Relaxed structures: F-43m SiC(110) on F-43m DyNiSb(110)

2 cells of SiC(110) on 1 of DyNiSb(110), with [001] along [1-10]; the film is strained by +2.3% and +2.3% in the plane and −0.5% along its normal. The learned potential PET-MAD placed the film on the substrate, for up to three pairs of terminations. DFT then relaxed up to 6 Å on each side of the interface, with the rest of the substrate held and the rest of the film rigid, and the same atoms of each slab alone.

The interface (24 C, 10 Dy, 10 Ni, 10 Sb and 24 Si atoms), relaxed in r2SCAN+rVV10:
78
Lattice="4.4503 0 0 0 6.2937 0 0 0 51.84" pbc="T T F"
Sb 2.225 0.064 6.508
Dy 2.222 3.194 6.567
Ni 4.447 1.507 6.759
Sb 4.448 3.159 8.799
Ni 2.225 4.696 8.816
Dy 0 6.29 8.822
Sb 2.225 0 11.052
Ni 0 1.573 11.052
Dy 2.225 3.147 11.052
Dy 0 0 13.278
Sb 0 3.147 13.278
Ni 2.225 4.72 13.278
Sb 2.225 0 15.503
Ni 0 1.573 15.503
Dy 2.225 3.147 15.503
Dy 0 0 17.728
Sb 0 3.147 17.728
Ni 2.225 4.72 17.728
Sb 2.225 0 19.953
Ni 0 1.573 19.953
Dy 2.225 3.147 19.953
Dy 0.009 0.003 22.194
Sb 4.439 3.146 22.156
Ni 2.232 4.737 22.174
Dy 2.192 3.16 24.338
Ni 4.442 1.567 24.389
Sb 2.267 0.017 24.464
Sb 4.39 3.327 26.448
Dy 0.308 0.292 26.836
Ni 2.227 4.736 26.761
C 1.676 1.31 28.61
Si 2.703 2.863 28.638
C 1.698 4.438 28.691
Si 2.618 6.014 28.717
Si 0.556 1.335 30.097
C 3.884 2.878 30.112
Si 0.507 4.443 30.089
C 3.926 6.04 30.09
C 1.654 1.315 31.648
Si 2.753 2.886 31.639
C 1.651 4.459 31.625
Si 2.751 6.036 31.632
Si 0.532 1.315 33.166
C 3.881 2.889 33.164
Si 0.534 4.461 33.161
C 3.881 6.034 33.158
C 1.654 1.315 34.694
Si 2.756 2.889 34.694
C 1.654 4.462 34.694
Si 2.756 6.035 34.694
Si 0.531 1.315 36.224
C 3.879 2.889 36.223
Si 0.531 4.462 36.224
C 3.879 6.035 36.223
C 1.654 1.315 37.753
Si 2.756 2.889 37.753
C 1.654 4.462 37.753
Si 2.756 6.035 37.753
Si 0.531 1.315 39.283
C 3.879 2.889 39.283
Si 0.531 4.462 39.283
C 3.879 6.035 39.283
C 1.659 1.314 40.81
Si 2.76 2.888 40.811
C 1.659 4.461 40.81
Si 2.76 6.034 40.811
Si 0.529 1.314 42.317
C 3.875 2.887 42.341
Si 0.529 4.461 42.317
C 3.875 6.034 42.341
C 1.689 1.313 43.891
Si 2.758 2.886 43.915
C 1.689 4.46 43.891
Si 2.758 6.033 43.915
Si 0.306 1.314 45.124
Si 0.306 4.461 45.124
C 3.95 2.886 45.336
C 3.95 6.033 45.336

The strained slab of F-43m SiC(110) alone (24 C and 24 Si atoms), relaxed in r2SCAN+rVV10:
48
Lattice="4.4503 0 0 0 6.2937 0 0 0 30.24" pbc="T T F"
C 1.721 1.338 6.757
C 1.721 4.485 6.757
Si 2.55 2.911 6.957
Si 2.55 6.058 6.957
Si 0.536 1.338 8.179
C 3.915 2.911 8.211
Si 0.536 4.485 8.18
C 3.915 6.058 8.211
C 1.643 1.339 9.765
Si 2.747 2.912 9.776
C 1.643 4.486 9.766
Si 2.747 6.059 9.777
Si 0.535 1.339 11.291
C 3.881 2.913 11.294
Si 0.535 4.486 11.292
C 3.881 6.06 11.294
C 1.653 1.34 12.826
Si 2.755 2.913 12.826
C 1.653 4.486 12.826
Si 2.755 6.06 12.826
Si 0.53 1.34 14.356
C 3.878 2.913 14.356
Si 0.53 4.487 14.356
C 3.878 6.06 14.356
C 1.653 1.34 15.885
Si 2.755 2.913 15.886
C 1.653 4.486 15.885
Si 2.755 6.06 15.886
Si 0.53 1.34 17.415
C 3.878 2.913 17.415
Si 0.53 4.487 17.415
C 3.878 6.06 17.415
C 1.658 1.339 18.942
Si 2.759 2.912 18.943
C 1.658 4.486 18.942
Si 2.759 6.059 18.943
Si 0.528 1.338 20.449
Si 0.528 4.485 20.449
C 3.874 2.912 20.473
C 3.874 6.059 20.473
C 1.688 1.337 22.023
Si 2.757 2.911 22.047
C 1.688 4.484 22.023
Si 2.757 6.058 22.047
Si 0.305 1.339 23.256
Si 0.305 4.486 23.256
C 3.949 2.911 23.468
C 3.949 6.058 23.468
